Relaxed point defects in BaLa2ZnO5 (I4/mcm)

Each is one defect in a periodic cell, named by the atoms that it adds and removes. Nearby atoms may have rearranged, and its site needn't be the most stable one. Unless it was free, the lattice is the bulk crystal's, which may come from another functional.

Zn in place of one O atom (Ba8La16O39Zn9, charge +1, atomic moments summing to 0.6 μB), loosely relaxed in r2SCAN:
72
Lattice="-6.9045 -6.9045 0 6.9045 -6.9045 0 0 0 11.5894" pbc="T T T"
La -1.244 -11.598 0.007
La 4.638 -8.131 0.02
O -0.034 -6.938 0.031
La 2.229 -5.718 0.022
O -3.485 -3.489 0.03
O 0.868 -11.51 1.479
O -1.153 -9.493 1.48
O -4.493 -7.945 1.54
O -2.491 -5.948 1.542
O 0.972 -4.463 1.548
O -1.01 -2.479 1.547
O 2.434 -7.93 1.57
O 4.415 -5.944 1.56
Zn 0.013 -10.345 2.831
Ba 0.004 -13.803 2.893
Ba -3.446 -10.356 2.887
Zn -3.524 -6.978 2.901
Ba -0.25 -6.644 2.859
Ba -3.194 -3.705 2.851
Zn 0.063 -3.387 2.896
Zn 3.473 -6.885 3.003
Zn 1.648 -8.712 3.237
O -0.988 -4.437 4.236
O -0.891 -11.247 4.3
O -2.444 -7.876 4.256
O 4.638 -7.767 4.303
O -4.422 -5.896 4.254
O 2.588 -5.719 4.303
O 1.013 -2.441 4.277
O 3.421 -10.298 5.734
O 0.064 -6.94 5.729
La 1.213 -11.594 5.818
La -1.234 -9.141 5.819
La -4.656 -8.104 5.814
La 4.695 -5.663 5.788
La 1.228 -4.638 5.805
La -1.182 -2.219 5.802
O -3.423 -10.288 5.852
O -6.836 -6.875 5.854
La -2.242 -5.701 5.859
La 2.317 -8.041 5.998
O 0.956 -9.405 7.251
O -2.425 -7.865 7.338
O -4.409 -5.872 7.339
O -1.013 -4.466 7.336
O -1.02 -11.379 7.381
O 4.461 -7.893 7.367
O 2.467 -5.896 7.365
O 0.994 -2.464 7.353
Zn -0.009 -10.368 8.689
Zn -3.471 -6.924 8.692
Ba -0.032 -6.909 8.717
Zn 3.44 -6.918 8.735
Ba 6.87 -6.913 8.707
Ba -3.453 -3.483 8.732
Zn -0.012 -3.465 8.688
Ba 3.445 -3.489 8.716
O 1.008 -11.362 10.025
O -1.001 -9.348 10.024
O 2.399 -7.956 10.032
O -4.468 -7.917 10.031
O -2.456 -5.916 10.017
O 0.941 -4.511 10.044
O -1.054 -2.509 10.044
O 4.411 -5.948 10.079
La -1.228 -4.675 11.504
O 3.379 -3.493 11.546
O -0.038 -0.074 11.545
La 1.161 -9.2 11.574
La -2.291 -8.155 11.573
La -4.698 -5.744 11.571
La 1.184 -2.276 11.571

Zn in place of one O atom (Ba8La16O39Zn9, charge -1, atomic moments summing to 0.5 μB), relaxed in r2SCAN:
72
Lattice="-6.9045 -6.9045 0 6.9045 -6.9045 0 0 0 11.5894" pbc="T T T"
La 4.662 -8.071 0.034
O -0.052 -6.943 0.035
La 2.279 -5.686 0.038
La 1.199 -9.148 0.071
O -3.488 -3.493 0.054
O 2.598 -7.771 1.269
O -1.212 -9.513 1.436
O 0.86 -11.516 1.473
O -4.499 -7.928 1.538
O -2.501 -5.933 1.535
O 4.499 -5.865 1.504
O 0.965 -4.453 1.552
O -1.008 -2.468 1.554
Zn -0.058 -10.366 2.814
Ba -0.211 -6.69 2.833
Zn -3.525 -6.956 2.901
Ba 6.81 -6.861 2.878
Ba -3.278 -3.619 2.861
Ba 3.48 -3.526 2.876
Zn 0.044 -3.391 2.906
Zn 3.091 -7.254 3.191
Zn 1.397 -8.903 3.754
O -0.995 -4.44 4.239
O -1.004 -11.352 4.257
O -2.456 -7.872 4.259
O 4.685 -7.769 4.314
O -4.402 -5.852 4.258
O 2.642 -5.654 4.299
O 1.012 -2.459 4.291
O 0.106 -6.977 5.707
La 1.195 -11.587 5.834
La -1.209 -9.156 5.805
La -4.634 -8.101 5.795
O -6.804 -6.882 5.838
La -2.247 -5.686 5.842
La 4.67 -5.696 5.759
La 1.24 -4.652 5.793
La -1.165 -2.227 5.809
O -3.433 -10.261 5.875
O -3.396 -3.415 5.858
La 2.351 -8.063 6.17
O -2.382 -7.835 7.336
O -4.403 -5.881 7.345
O -0.94 -4.524 7.333
O -1.001 -11.383 7.361
O 0.967 -9.408 7.354
O 4.549 -7.864 7.416
O 2.472 -5.848 7.405
O 0.998 -2.439 7.364
Zn -0.025 -10.378 8.72
Zn -3.445 -6.916 8.691
Zn 3.464 -6.898 8.75
Zn -0.005 -3.47 8.687
Ba 3.448 -3.469 8.691
Ba -0.004 -0.007 8.691
Ba -0.015 -6.914 8.761
Ba -3.465 -3.479 8.775
O 1.021 -11.376 10.022
O -1.049 -9.342 10.005
O 2.387 -7.983 9.958
O -4.453 -7.915 10.019
O -2.452 -5.885 10.02
O 0.933 -4.507 10.049
O -1.063 -2.53 10.039
O 4.428 -5.905 10.059
La -1.221 -4.656 11.539
O 3.346 -3.451 11.525
O 0.002 -0.082 11.513
La -1.212 -11.56 11.582
La -2.3 -8.142 11.569
La -4.698 -5.736 11.586
La 1.179 -2.272 11.571

Zn in place of one O atom (Ba8La16O39Zn9, charge -3, atomic moments summing to 0.5 μB), relaxed in r2SCAN:
72
Lattice="-6.9045 -6.9045 0 6.9045 -6.9045 0 0 0 11.5894" pbc="T T T"
La 4.686 -8.045 0.025
La 2.311 -5.669 0.026
O -0.041 -6.942 0.073
O -3.49 -3.495 0.081
La 1.225 -9.133 0.158
O 2.668 -7.686 1.246
O 0.807 -11.61 1.376
O -1.251 -9.546 1.379
O 4.555 -5.801 1.441
O -4.523 -7.965 1.547
O -2.54 -6.001 1.485
O 1.01 -4.424 1.555
O -0.969 -2.436 1.555
Zn -0.049 -10.405 2.748
Zn -3.532 -6.986 2.892
Ba 6.779 -6.856 2.873
Ba -0.198 -6.737 2.884
Ba -3.276 -3.652 2.882
Ba 3.503 -3.576 2.875
Zn 0.05 -3.401 2.911
Zn 2.94 -7.42 3.239
Zn 1.296 -9.072 3.872
O -1.047 -11.397 4.209
O -2.449 -7.87 4.255
O 4.65 -7.775 4.31
O -4.393 -5.9 4.267
O 2.584 -5.712 4.312
O -0.965 -4.422 4.277
O 1.013 -2.442 4.289
La 4.661 -5.697 5.744
La 1.218 -11.531 5.785
O -3.444 -10.277 5.831
La -1.176 -9.141 5.784
La -4.63 -8.08 5.781
O -6.816 -6.888 5.822
La 1.225 -4.635 5.811
La -1.183 -2.23 5.815
O 0.015 -6.803 5.917
La -2.226 -5.68 5.885
O -3.338 -3.433 5.924
La 2.324 -8.036 6.119
O -1 -11.354 7.343
O 1.013 -9.359 7.417
O -2.415 -7.858 7.355
O 4.571 -7.859 7.429
O -4.403 -5.872 7.352
O 2.482 -5.795 7.433
O -0.983 -4.44 7.377
O 1.026 -2.418 7.39
Ba 0.016 -13.786 8.648
Ba -3.432 -10.345 8.65
Zn -0.004 -10.361 8.708
Zn -3.44 -6.894 8.695
Zn 3.456 -6.902 8.732
Zn 0.004 -3.448 8.706
Ba 3.439 -10.361 8.763
Ba -0.001 -6.915 8.759
O 1.037 -11.396 9.983
O -1.037 -9.322 9.984
O 2.413 -7.955 10
O -4.449 -7.9 10.017
O -2.424 -5.874 10.019
O 4.449 -5.899 10.015
O 0.912 -4.516 10.061
O -1.072 -2.546 10.06
La -1.18 -11.537 11.508
O 3.339 -3.437 11.461
O 0.01 -0.115 11.451
La -2.303 -8.146 11.562
La -4.695 -5.758 11.562
La -1.218 -4.67 11.583
La 1.172 -2.281 11.562

Zn in place of one La atom (Ba8La15O40Zn9, charge -1), loosely relaxed in r2SCAN:
72
Lattice="-6.9045 -6.9045 0 6.9045 -6.9045 0 0 0 11.5894" pbc="T T T"
La -1.058 -11.481 0.003
Zn 1.32 -8.43 0.002
La -2.216 -8.138 0.003
La 4.625 -8.12 0.003
O 0.039 -6.979 -0.001
La -4.627 -5.613 0.004
La 2.363 -5.557 0
La -1.18 -4.667 0
La 1.183 -2.182 0.002
O 2.474 -7.961 1.516
O 4.435 -5.871 1.532
O 0.97 -11.521 1.635
O -1.124 -9.422 1.61
O -4.464 -7.885 1.552
O -2.373 -5.96 1.562
O 0.999 -4.466 1.554
O -0.999 -2.442 1.554
Ba 3.378 -10.331 2.815
Zn 0.005 -10.368 2.871
Ba -3.446 -10.34 2.894
Ba 0.001 -6.954 2.874
Zn -3.444 -6.898 2.896
Zn 3.454 -6.886 2.879
Zn -0.015 -3.466 2.898
Ba 0.001 -0.004 2.881
O 1.001 -9.355 4.231
O 4.428 -7.908 4.241
O 2.426 -5.928 4.239
O -1 -11.355 4.273
O -2.47 -7.92 4.264
O -4.446 -5.913 4.265
O -0.999 -4.46 4.265
O 0.992 -2.464 4.253
La 1.197 -11.569 5.794
O 3.441 -10.35 5.789
La -1.211 -9.164 5.794
La -4.682 -8.115 5.794
La 2.242 -8.118 5.798
O -0.004 -6.927 5.791
O 6.893 -6.912 5.792
La -2.259 -5.701 5.795
La 4.66 -5.701 5.797
La 1.189 -4.67 5.799
O 3.437 -3.468 5.791
La -1.225 -2.253 5.796
O -0.999 -11.353 7.315
O -2.474 -7.921 7.324
O -4.443 -5.908 7.322
O 2.429 -5.929 7.349
O -1.004 -4.458 7.325
O 0.995 -2.467 7.336
O 1.004 -9.36 7.358
O 4.427 -7.912 7.35
Zn 0.005 -10.369 8.719
Ba -3.446 -10.341 8.685
Ba 0.004 -6.956 8.703
Zn -3.445 -6.897 8.691
Zn 3.455 -6.886 8.71
Zn -0.017 -3.466 8.691
Ba -0.001 -0.004 8.694
Ba 3.378 -10.328 8.767
O 0.969 -11.524 9.955
O -1.124 -9.421 9.979
O -4.469 -7.882 10.034
O -2.372 -5.966 10.029
O 0.998 -4.468 10.033
O -0.997 -2.439 10.035
O 2.471 -7.954 10.075
O 4.439 -5.872 10.057
O 6.869 -6.932 11.585
O -3.302 -3.574 11.584
O 3.415 -3.427 11.583

Zn in place of one La atom (Ba8La15O40Zn9, charge -2, atomic moments summing to 0.6 μB), relaxed in r2SCAN:
72
Lattice="-6.9045 -6.9045 0 6.9045 -6.9045 0 0 0 11.5894" pbc="T T T"
La -1.044 -11.438 -0.001
Zn 1.264 -8.622 0
La -2.197 -8.144 -0.001
La 4.637 -8.104 0
O 0.045 -6.922 0
La -4.651 -5.603 -0.001
O -3.266 -3.591 -0.001
O 3.397 -3.424 -0.001
La 1.201 -2.195 -0.001
O -0.029 -0.032 0.002
O 2.518 -7.859 1.497
O 4.486 -5.831 1.549
O -4.465 -7.884 1.554
O -2.379 -5.96 1.566
O 1.004 -4.463 1.561
O -0.999 -2.438 1.566
O 0.968 -11.594 1.701
O -1.239 -9.419 1.696
Ba 3.357 -10.31 2.794
Ba 0.024 -6.976 2.838
Zn -0.012 -10.372 2.855
Zn -3.442 -6.899 2.898
Zn 3.481 -6.862 2.882
Zn -0.021 -3.471 2.901
Ba 3.437 -3.445 2.893
Ba 0 -0.013 2.877
O 1.006 -9.35 4.211
O -0.991 -11.35 4.295
O -2.475 -7.909 4.28
O 4.438 -7.9 4.25
O -4.438 -5.914 4.276
O 2.438 -5.923 4.251
O -1.001 -4.463 4.267
O 0.985 -2.466 4.26
La 1.2 -11.568 5.792
O 3.437 -10.341 5.792
La -1.216 -9.164 5.794
La -4.667 -8.116 5.792
La 2.242 -8.118 5.794
O 0.005 -6.93 5.795
La -2.263 -5.703 5.793
La 4.658 -5.7 5.793
La 1.189 -4.672 5.793
O 3.436 -3.466 5.795
La -1.232 -2.264 5.793
O -0.002 -0.013 5.796
O -0.988 -11.35 7.292
O -2.478 -7.908 7.305
O 4.437 -7.904 7.34
O -4.438 -5.91 7.311
O 2.44 -5.924 7.334
O -1.004 -4.461 7.321
O 0.986 -2.468 7.326
O 1.01 -9.353 7.379
Zn -0.011 -10.372 8.734
Ba 0.024 -6.975 8.749
Zn -3.443 -6.899 8.689
Zn 3.481 -6.862 8.706
Zn -0.021 -3.471 8.687
Ba 3.437 -3.447 8.697
Ba -0.001 -0.013 8.714
Ba 3.358 -10.311 8.797
O 0.966 -11.595 9.889
O -1.24 -9.417 9.889
O -4.468 -7.884 10.031
O -2.38 -5.963 10.024
O 4.488 -5.83 10.037
O 1.003 -4.466 10.024
O -0.998 -2.436 10.023
O 2.518 -7.854 10.093
La 2.339 -5.639 11.588
La -1.164 -4.679 11.586

Ba in place of one La atom (Ba17La31O80Zn16, charge -1), relaxed in r2SCAN:
144
Lattice="-13.809 0 0 0 -13.809 0 -6.9045 -6.9045 11.5894" pbc="T T T"
La -11.575 -12.621 0.001
La -4.669 -12.607 0
La -8.113 -11.571 0
La -1.22 -11.578 0.001
O -10.248 -10.448 -0.001
O -3.494 -10.382 0
Ba -12.658 -9.206 0.002
La -5.714 -9.153 0
La -9.165 -8.104 0
La -2.264 -8.123 0.002
O -6.894 -6.902 -0.001
O -0.09 -6.797 0.001
La -11.556 -5.715 0
La -4.657 -5.698 0
La -1.213 -4.663 0.001
La -8.097 -4.646 0
O -3.469 -3.441 0
La -12.606 -2.261 0
La -5.698 -2.246 0.001
La -9.147 -1.205 0.001
La -2.248 -1.217 0.001
O -6.892 -0.017 0
O -0.024 -0.042 0
O -2.459 -12.816 1.543
O -4.457 -7.916 1.547
O -11.366 -1.005 1.547
O -9.332 -12.847 1.553
O -12.85 -11.502 1.617
O -5.914 -11.369 1.555
O -1.145 -9.401 1.616
O -7.897 -9.335 1.554
O -11.259 -7.813 1.566
O -2.491 -5.882 1.553
O -9.29 -5.838 1.582
O -12.787 -4.445 1.554
O -5.892 -4.447 1.554
O -1.012 -2.463 1.555
O -7.898 -2.441 1.555
O -4.459 -1.008 1.553
Ba -13.809 -13.826 2.886
Zn -10.359 -13.815 2.9
Ba -6.908 -13.814 2.891
Zn -3.458 -13.815 2.9
Zn -13.836 -10.385 2.889
Zn -6.911 -10.357 2.9
Ba -3.468 -10.359 2.887
Ba -10.364 -10.341 2.88
Ba -13.793 -6.911 2.878
Zn -10.305 -6.854 2.919
Ba -6.897 -6.896 2.89
Zn -3.458 -6.908 2.901
Zn -13.808 -3.459 2.9
Zn -6.907 -3.456 2.906
Ba -3.458 -3.457 2.894
Ba -10.348 -3.446 2.891
O -16.266 -14.815 4.25
O -9.35 -14.819 4.249
O -4.459 -12.813 4.249
O -7.914 -11.358 4.249
O -12.807 -9.354 4.214
O -4.464 -5.898 4.249
O -14.81 -4.462 4.249
O -12.806 -16.267 4.253
O -5.904 -16.262 4.262
O -11.342 -12.818 4.265
O -14.813 -11.362 4.272
O -5.911 -9.355 4.254
O -16.269 -7.889 4.266
O -9.337 -7.89 4.271
O -11.345 -5.885 4.268
O -7.903 -4.451 4.263
O -17.264 -17.258 5.805
O -10.359 -17.255 5.803
La -15.015 -16.055 5.79
La -8.116 -16.058 5.803
La -11.561 -15.015 5.795
La -4.66 -15.018 5.802
O -13.802 -13.812 5.786
O -6.9 -13.812 5.805
La -16.058 -12.606 5.789
La -9.153 -12.603 5.796
La -12.604 -11.567 5.788
La -5.696 -11.561 5.791
O -10.36 -10.352 5.783
O -3.454 -10.351 5.785
La -15.02 -9.153 5.787
La -8.11 -9.15 5.8
La -11.563 -8.113 5.785
La -4.656 -8.111 5.795
O -13.804 -6.907 5.783
O -6.897 -6.907 5.804
La -16.058 -5.699 5.795
La -9.153 -5.7 5.803
La -12.601 -4.657 5.8
La -5.7 -4.663 5.804
O -12.813 -16.258 7.336
O -16.242 -14.797 7.32
O -9.365 -14.793 7.325
O -11.368 -12.803 7.341
O -4.438 -12.791 7.319
O -14.803 -11.352 7.326
O -7.904 -11.365 7.342
O -12.806 -9.353 7.326
O -5.901 -9.362 7.336
O -16.254 -7.916 7.341
O -9.361 -7.911 7.342
O -11.362 -5.911 7.34
O -4.436 -5.914 7.324
O -14.817 -4.452 7.341
O -7.907 -4.456 7.319
O -5.901 -16.259 7.375
Zn -13.813 -17.258 8.69
Ba -10.371 -17.262 8.701
Zn -6.928 -17.285 8.705
Ba -17.266 -17.245 8.709
Zn -17.21 -13.759 8.671
Ba -13.802 -13.799 8.699
Zn -10.363 -13.811 8.692
Ba -6.887 -13.815 8.71
Ba -17.25 -10.351 8.696
Zn -13.805 -10.353 8.683
Ba -10.36 -10.36 8.696
Zn -6.901 -10.362 8.691
Zn -17.262 -6.911 8.692
Ba -13.812 -6.908 8.697
Zn -10.362 -6.91 8.694
Ba -6.905 -6.92 8.703
O -16.236 -19.751 10.036
O -9.363 -19.72 10.048
O -5.945 -18.406 9.974
O -12.818 -18.273 10.035
O -8.049 -16.302 9.974
O -14.801 -16.238 10.034
O -11.361 -14.819 10.044
O -18.168 -14.714 10.023
O -9.394 -12.784 10.036
O -16.195 -12.743 10.007
O -19.689 -11.349 10.035
O -12.795 -11.35 10.034
O -7.916 -9.367 10.036
O -14.802 -9.343 10.033
O -18.271 -7.909 10.044
O -11.364 -7.912 10.039
O -17.258 -10.346 11.588

One Zn vacancy (Ba16La32O80Zn15, charge -2), relaxed in r2SCAN:
143
Lattice="-13.809 0 0 0 -13.809 0 -6.9045 -6.9045 11.5894" pbc="T T T"
La -4.641 -12.585 0.001
La -8.11 -11.562 0.008
La -5.699 -9.151 0.011
La -9.168 -8.128 0.005
O -6.912 -6.893 0.008
La -11.58 -5.715 0.004
La -4.661 -5.697 0.001
La -8.118 -4.667 0.005
La -1.205 -4.658 0.007
O -10.344 -3.46 0.009
O -3.465 -3.444 0.005
La -12.603 -2.246 0.01
La -5.691 -2.238 0
La -9.149 -1.207 0.002
La -2.229 -1.188 0.002
O -6.897 -0.012 0.004
La -1.158 -11.515 0.058
La -12.651 -9.198 0.058
O -12.772 -11.394 1.36
O -1.037 -9.319 1.36
O -9.339 -12.82 1.54
O -5.921 -11.375 1.541
O -7.887 -9.341 1.54
O -4.466 -7.891 1.541
O -2.463 -5.888 1.539
O -12.793 -4.436 1.541
O -1.017 -2.469 1.54
O -11.343 -1.014 1.541
O -4.446 -0.991 1.547
O -2.434 -12.791 1.573
O -11.377 -7.925 1.574
O -9.367 -5.915 1.551
O -5.901 -4.456 1.552
O -7.907 -2.449 1.551
Zn -10.355 -13.803 2.885
Ba -6.905 -13.799 2.897
Zn -3.453 -13.809 2.907
Ba -13.808 -13.619 2.898
Ba -10.546 -10.357 2.896
Zn -6.906 -10.359 2.897
Ba -3.265 -10.357 2.895
Ba -13.809 -7.094 2.898
Zn -10.362 -6.91 2.911
Ba -6.904 -6.915 2.898
Zn -3.447 -6.902 2.885
Zn -13.811 -3.453 2.897
Ba -10.367 -3.452 2.897
Zn -6.905 -3.452 2.896
Ba -3.443 -3.45 2.894
O -5.901 -16.258 4.24
O -9.366 -14.799 4.246
O -11.374 -12.788 4.22
O -16.242 -7.922 4.22
O -4.443 -5.911 4.245
O -7.907 -4.456 4.24
O -12.793 -16.279 4.252
O -16.275 -14.824 4.253
O -4.468 -12.821 4.253
O -7.889 -11.374 4.254
O -5.924 -9.34 4.253
O -9.343 -7.893 4.255
O -11.346 -5.889 4.254
O -14.827 -4.435 4.253
O -14.847 -11.392 4.433
O -12.771 -9.32 4.434
La -12.652 -11.515 5.736
La -14.969 -9.199 5.735
O -10.344 -17.253 5.787
La -15.014 -16.056 5.784
La -8.118 -16.049 5.79
La -11.581 -14.998 5.789
La -4.66 -15.018 5.792
O -13.806 -13.85 5.806
O -6.912 -13.822 5.787
La -16.068 -12.615 5.828
La -9.168 -12.584 5.793
La -5.699 -11.561 5.785
O -10.317 -10.361 5.81
O -3.494 -10.353 5.807
La -8.111 -9.153 5.785
La -11.552 -8.099 5.833
La -4.642 -8.129 5.79
O -13.813 -6.864 5.809
O -6.896 -6.891 5.786
La -16.038 -5.715 5.791
La -9.147 -5.695 5.791
La -12.605 -4.657 5.785
La -5.69 -4.664 5.792
O -3.464 -3.459 5.788
O -12.794 -16.272 7.338
O -5.902 -16.258 7.323
O -9.367 -14.799 7.332
O -11.376 -12.794 7.316
O -7.891 -11.371 7.339
O -5.917 -9.342 7.338
O -16.245 -7.923 7.316
O -4.441 -5.915 7.332
O -7.903 -4.451 7.322
O -14.822 -4.439 7.339
O -16.276 -14.85 7.367
O -4.494 -12.825 7.367
O -14.829 -11.377 7.4
O -12.794 -9.343 7.401
O -9.314 -7.888 7.366
O -11.342 -5.861 7.366
Ba -17.264 -17.263 8.695
Zn -13.807 -17.259 8.691
Ba -10.351 -17.258 8.694
Zn -6.9 -17.257 8.675
Zn -17.281 -13.829 8.709
Ba -13.814 -13.807 8.689
Zn -10.381 -13.79 8.675
Ba -6.908 -13.813 8.693
Ba -17.258 -10.361 8.692
Zn -13.815 -10.362 8.709
Ba -10.362 -10.354 8.692
Zn -6.903 -10.355 8.691
Zn -17.242 -6.928 8.675
Ba -13.807 -6.909 8.689
Zn -10.335 -6.881 8.704
Ba -6.901 -6.897 8.693
O -16.22 -19.73 10.016
O -19.695 -18.277 9.984
O -12.821 -18.273 10.045
O -14.797 -16.247 10.045
O -7.921 -16.243 9.983
O -11.4 -14.794 10.016
O -9.374 -12.767 10.014
O -19.7 -11.344 10.045
O -7.917 -9.368 10.045
O -18.247 -7.947 10.016
O -11.346 -7.893 10.048
O -9.34 -19.695 10.065
O -18.277 -14.825 10.068
O -16.271 -12.819 10.052
O -12.81 -11.359 10.062
O -14.812 -9.356 10.061
La -18.455 -19.52 11.552
O -17.22 -17.257 11.575
O -10.397 -17.265 11.576
La -9.163 -15.002 11.553
O -6.9 -13.768 11.574
O -6.908 -6.945 11.575

One interstitial Ca atom (Ba8CaLa16O40Zn8, charge +2), loosely relaxed in r2SCAN:
73
Lattice="-6.9045 -6.9045 0 6.9045 -6.9045 0 0 0 11.5894" pbc="T T T"
La -1.227 -11.514 0.046
O -3.407 -3.546 0.138
La 1.269 -2.201 0.07
O -3.336 -10.046 0.417
O -0.666 -9.19 1.417
O 0.947 -11.426 1.534
O 2.436 -7.903 1.502
O -2.339 -6.263 1.457
O -0.951 -2.417 1.513
O 4.415 -5.917 1.567
O 0.937 -4.533 1.579
O -4.686 -7.685 1.718
Ca -2.617 -8.598 2.096
Zn 0.038 -10.352 2.885
Ba 3.423 -10.223 2.944
Zn 3.462 -7.026 2.878
Ba 0.101 -6.864 2.903
Ba 6.823 -6.862 2.888
Zn -3.624 -6.462 2.898
Zn -0.091 -3.447 2.904
Ba 3.115 -4.006 3.134
O -1.116 -11.253 4.194
O 1.022 -9.355 4.25
O 4.454 -7.946 4.242
O -2.603 -7.849 4.19
O -1.142 -4.434 4.212
O 2.38 -6.071 4.274
O -4.444 -5.63 4.296
O 0.97 -2.578 4.299
O 0.009 -13.786 5.686
La -4.714 -8.101 5.749
O -0.077 -6.893 5.739
La 1.158 -11.487 5.832
La -1.259 -9.126 5.76
La 2.256 -8.112 5.814
La -2.296 -5.66 5.805
La 4.686 -5.729 5.828
O 3.399 -3.5 5.825
La -1.21 -2.245 5.818
O 3.467 -10.278 5.929
La 1.13 -4.676 5.879
O -0.991 -11.401 7.318
O 0.904 -9.296 7.305
O -2.47 -7.906 7.344
O -4.512 -5.906 7.286
O -0.915 -4.468 7.339
O 4.543 -7.789 7.351
O 2.395 -5.937 7.366
O 0.983 -2.393 7.351
Ba 0.075 -6.881 8.543
Zn 0.056 -10.425 8.643
Zn -3.515 -6.842 8.616
Ba 3.434 -3.45 8.613
Ba -6.887 -6.899 8.689
Zn 3.499 -6.861 8.703
Ba -3.408 -3.432 8.7
Zn 0.028 -3.419 8.722
O -2.432 -5.809 9.924
O 1.105 -11.339 9.997
O -1.002 -9.512 9.964
O 2.585 -7.955 10.032
O -4.394 -7.871 10.052
O 4.33 -5.73 10.083
O 1.145 -4.264 10.098
O -1.062 -2.511 10.052
La -2.044 -7.929 11.035
O 0.074 -6.848 11.308
La 1.299 -9.21 11.535
O 6.849 -6.88 11.476
La 2.208 -5.741 11.525
La 4.703 -8.066 11.569
La -4.684 -5.715 11.571
La -1.207 -4.589 11.588

Ca in place of one Ba atom (Ba7CaLa16O40Zn8), loosely relaxed in r2SCAN:
72
Lattice="-6.9045 -6.9045 0 6.9045 -6.9045 0 0 0 11.5894" pbc="T T T"
La -1.18 -11.581 0.024
La 1.223 -9.155 0.001
La -2.242 -8.129 0.002
La 4.683 -8.094 0.025
La -4.675 -5.714 0.025
La -1.223 -4.652 -0.001
La 1.191 -2.231 0.023
O -6.9 -6.906 0.057
O 0.003 -6.902 0.065
O 1.073 -11.234 1.481
O -4.327 -7.973 1.478
O 4.332 -5.834 1.479
O -1.065 -2.574 1.481
O -1.066 -9.396 1.59
O 2.498 -7.973 1.586
O -2.489 -5.835 1.587
O 1.073 -4.412 1.59
Ba -3.448 -10.357 2.845
Ba -3.449 -3.451 2.837
Zn 0.004 -10.418 2.889
Zn -3.513 -6.903 2.887
Ba 0.002 -6.905 2.884
Zn 3.517 -6.901 2.888
Zn 0.005 -3.39 2.889
Ca 0.001 -13.802 3.412
O -0.893 -11.604 4.158
O 4.701 -7.797 4.16
O -4.698 -6.007 4.158
O 0.896 -2.2 4.157
O 0.908 -9.359 4.283
O -2.453 -7.803 4.284
O 2.455 -6.004 4.283
O -0.899 -4.449 4.284
O -3.451 -10.35 5.67
O -3.447 -3.452 5.668
O -0.002 -13.806 5.826
La 1.2 -11.55 5.787
La -1.209 -9.137 5.792
La -4.65 -8.1 5.786
La 2.231 -8.114 5.795
O 0.003 -6.904 5.833
La -2.228 -5.693 5.793
La 4.648 -5.696 5.789
La 1.217 -4.67 5.795
La -1.192 -2.257 5.787
O -1.001 -11.298 7.283
O 4.399 -7.905 7.28
O -4.395 -5.901 7.281
O 1.007 -2.505 7.284
O 1.036 -9.347 7.352
O -2.438 -7.934 7.352
O 2.444 -5.873 7.353
O -1.026 -4.465 7.352
Zn 0.007 -10.361 8.687
Ba -6.9 -6.902 8.703
Zn -3.456 -6.907 8.685
Ba 0.002 -6.905 8.705
Zn 3.462 -6.9 8.687
Ba -3.449 -3.452 8.715
Ba 3.454 -3.455 8.714
Zn -0.002 -3.445 8.685
O 1.007 -11.413 9.997
O -4.508 -7.906 9.998
O 4.512 -5.901 10.001
O -1 -2.392 9.995
O -0.964 -9.36 10.053
O 2.46 -7.868 10.056
O -2.452 -5.942 10.054
O 0.967 -4.448 10.052
O -3.448 -10.356 11.503
O -3.45 -3.45 11.501
La 2.249 -5.676 11.587

Ca in place of one Zn atom (Ba8CaLa16O40Zn7), loosely relaxed in r2SCAN:
72
Lattice="-6.9045 -6.9045 0 6.9045 -6.9045 0 0 0 11.5894" pbc="T T T"
O 1.054 -11.383 1.374
O -1.034 -9.307 1.362
O -4.462 -7.915 1.55
O -2.442 -5.898 1.546
O 2.439 -7.918 1.559
O 4.483 -5.87 1.578
O 1.005 -4.454 1.557
O -1.001 -2.443 1.556
Ca -0.016 -10.361 2.897
Zn -3.45 -6.906 2.897
Zn 3.455 -6.9 2.903
Ba 0.001 -6.832 2.892
Ba -3.386 -3.45 2.894
Zn -0.004 -3.452 2.895
Ba 3.373 -3.453 2.894
Ba 0.004 -0.073 2.892
O -2.425 -7.934 4.227
O -4.473 -5.888 4.236
O -1.004 -4.461 4.233
O 1.002 -2.448 4.234
O 4.462 -7.915 4.251
O 2.441 -5.894 4.252
O -1.04 -11.398 4.438
O 1.059 -9.325 4.409
La 1.196 -11.559 5.848
La -4.667 -8.111 5.804
La 2.262 -8.095 5.842
O -0.009 -6.883 5.813
La -2.241 -5.698 5.8
La 1.2 -4.653 5.819
O -3.42 -3.473 5.819
O 3.42 -3.435 5.819
La -1.205 -2.255 5.817
O 0.009 -0.034 5.819
La -1.205 -9.159 5.852
La 4.637 -5.717 5.85
O -2.459 -7.898 7.333
O -4.448 -5.91 7.335
O -0.995 -4.455 7.341
O 0.995 -2.457 7.34
O -1.021 -11.374 7.389
O 1.013 -9.349 7.373
O 4.467 -7.922 7.374
O 2.434 -5.886 7.376
Zn 0 -10.356 8.694
Zn -3.453 -6.903 8.682
Ba 0.002 -6.894 8.691
Zn 3.451 -6.905 8.697
Zn -0.003 -3.453 8.694
Ba 3.437 -3.453 8.696
Ba -3.443 -3.447 8.691
Ba 0 -0.011 8.693
O 1.018 -11.367 10.009
O -1.015 -9.337 10.003
O -4.471 -7.919 10.002
O 2.456 -7.899 10.041
O -2.437 -5.888 10.006
O 4.443 -5.913 10.049
O 0.994 -4.447 10.049
O -0.996 -2.451 10.046
La -1.209 -11.559 11.534
La 1.204 -9.147 11.535
La -2.274 -8.091 11.538
La -4.643 -5.724 11.546
La 4.654 -8.111 11.584
O 0.01 -6.87 11.563
La 2.243 -5.704 11.58
La -1.209 -4.655 11.57
O 3.421 -3.467 11.565
O -3.42 -3.439 11.562
La 1.209 -2.241 11.567
O -0.016 -0.023 11.565
